Relaxed structures: P63/mmc C(0001) on Pnma TiSi(001)

9 cells of C(0001) on 2 of TiSi(001), with [2-1-10] along [010]; the film is strained by +1.9% and −1.6% in the plane and +0.2% along its normal. The learned potential PET-MAD placed the film on the substrate, for up to three pairs of terminations. DFT then relaxed up to 6 Å on each side of the interface, with the rest of the substrate held and the rest of the film rigid, and the same atoms of each slab alone.

The strained slab of P63/mmc C(0001) alone (C72), relaxed in r2SCAN+rVV10:
72
Lattice="-7.2539 0 0 -3.6269 -6.4998 0 0 0 24" pbc="T T F"
C -9.343 -5.946 6.874
C -6.925 -5.946 6.874
C -4.507 -5.945 6.874
C -8.134 -5.217 6.874
C -5.716 -5.217 6.874
C -3.298 -5.217 6.874
C -8.134 -3.779 6.874
C -5.716 -3.779 6.874
C -3.298 -3.779 6.874
C -6.926 -3.05 6.874
C -4.507 -3.05 6.874
C -2.089 -3.05 6.874
C -6.925 -1.612 6.874
C -4.507 -1.612 6.874
C -2.089 -1.612 6.874
C -5.716 -0.884 6.874
C -3.298 -0.884 6.874
C -0.88 -0.883 6.874
C -8.091 -5.18 10.299
C -5.673 -5.18 10.3
C -3.255 -5.18 10.3
C -9.3 -4.451 10.299
C -6.883 -4.451 10.3
C -4.464 -4.451 10.299
C -6.882 -3.013 10.3
C -4.464 -3.013 10.3
C -2.046 -3.013 10.3
C -8.091 -2.284 10.299
C -5.674 -2.285 10.299
C -3.256 -2.284 10.299
C -5.673 -0.847 10.299
C -3.255 -0.847 10.3
C -0.837 -0.847 10.299
C -6.882 -0.118 10.3
C -4.465 -0.118 10.3
C -2.047 -0.118 10.3
C -9.285 -5.93 13.738
C -6.867 -5.93 13.738
C -4.449 -5.93 13.738
C -8.076 -5.202 13.738
C -5.658 -5.202 13.738
C -3.24 -5.202 13.738
C -8.076 -3.764 13.738
C -5.658 -3.764 13.738
C -3.24 -3.764 13.738
C -6.867 -3.036 13.738
C -4.449 -3.036 13.738
C -2.031 -3.036 13.738
C -6.867 -1.597 13.738
C -4.449 -1.597 13.738
C -2.031 -1.597 13.738
C -5.658 -0.869 13.738
C -3.24 -0.869 13.738
C -0.822 -0.869 13.738
C -8.102 -5.176 17.253
C -5.684 -5.176 17.253
C -3.267 -5.176 17.253
C -9.311 -4.448 17.253
C -6.893 -4.448 17.253
C -4.475 -4.448 17.253
C -6.893 -3.01 17.253
C -4.475 -3.01 17.253
C -2.058 -3.01 17.253
C -8.102 -2.282 17.253
C -5.684 -2.282 17.253
C -3.266 -2.282 17.253
C -5.684 -0.843 17.253
C -3.267 -0.843 17.253
C -0.849 -0.843 17.253
C -6.893 -0.115 17.253
C -4.475 -0.115 17.253
C -2.057 -0.115 17.253
